Trigonal PoAsBr from first principles

This crystal was modelled from PoBiBr (P3m1; itself a constructed crystal) by replacing Bi by As.

VASP relaxed the cell in r2SCAN+D3(BJ), with PBE PAW potentials (As, Br, Po_d), a 450 eV cutoff, Gaussian smearing of 0.02 eV. A copy was also relaxed with the hybrid HSE06+D3(BJ) (VASP) and rev-vdW-DF2 (VASP).

Computing times, on virtual CPUs of a shared Intel Xeon server
Method | k-points | One run
r2SCAN+D3(BJ) (VASP) | 7×7×4 | 68 s on 1 CPU
rev-vdW-DF2 (VASP) | 7×7×4 | 42 s on 1 CPU
TASK (VASP) | 7×7×4 | 36 s on 1 CPU
r2SCAN+rVV10 (VASP) | 7×7×4 | 2 min on 1 CPU
CAM-B3LYP (VASP) | 4×4×2 | 77 s on 1 CPU
HSE06+D3(BJ) (VASP) | 4×4×3 | 2 min on 2 CPUs
RPA@r2SCAN (VASP) | n/a | 59 min on 8 CPUs
One run is the wall time to compute the 3-atom cell from scratch, at fixed geometry with those k-points, plus any analysis of its bands, orbitals and charges, which differs between methods. Semilocal runs correct the energies, forces and stresses of HSE06+D3(BJ) (VASP) for a coarse k-mesh, and a single run's time leaves them out. The RPA's time for a cell covers about twenty starts of its program, on the primitive cell and several k-meshes, which count as one run.

The formation energy's elemental references include the Br2 molecule. Spin-orbit coupling splits the 6p bands of Po by 2 eV or more, so the gaps, masses and densities of states of a method without it are rough. HSE06+D3(BJ) (VASP): In tests on layered crystals, this functional made a layer's own lattice about 1% too small, and put the layers about 3% too close. The HSE06+D3(BJ) k-mesh is coarse, which can put its gap about 0.05 eV off.

The crystal is trigonal (P3m1). Its primitive cell in POSCAR format:
PoAsBr
1.0
2.0182 3.4957 0
2.0182 -3.4957 0
0 0 -6.1891
Br As Po
1 1 1
Direct
0.6667 0.3333 0.7051
0 0 0.0103
0.3333 0.6667 0.2718

Po has 3 As at 2.84 Å.

At 0 K, rev-vdW-DF2 finds no imaginary vibration at the zone centre. The RPA's numerical error is about 5 meV per atom in a crystal with a clear gap and 15 in one without, or at times three times that, so it doesn't resolve smaller differences. In RPA@r2SCAN (VASP), at the r2SCAN+D3(BJ) geometry, this crystal's formation energy from the elements is −0.279 eV/atom.

Property | r2SCAN+D3(BJ) | HSE06+D3(BJ) | rev-vdW-DF2
Band gap (eV) | 0.33 | 0.41 | 0.24
Formation energy (eV/atom) | −0.321 | −0.301 | −0.341
Volume per atom (Å³) | 29.11 | 27.43 | 29.40
Bulk modulus (GPa) | 38 | n/a | 37
Harmonic-mean electron mass (m_e) | 0.190 | 0.128 | n/a
Harmonic-mean hole mass (m_e) | n/a | 0.21 | n/a

In r2SCAN+D3(BJ) the gap is nearly direct; the valence edge is mainly Po p and Br p; the conduction edge is mainly As p. CAM-B3LYP typically makes a semiconductor's gap 2.5 eV too wide. The hybrid CAM-B3LYP in the program VASP disagrees on the band gap, giving 2.49 eV.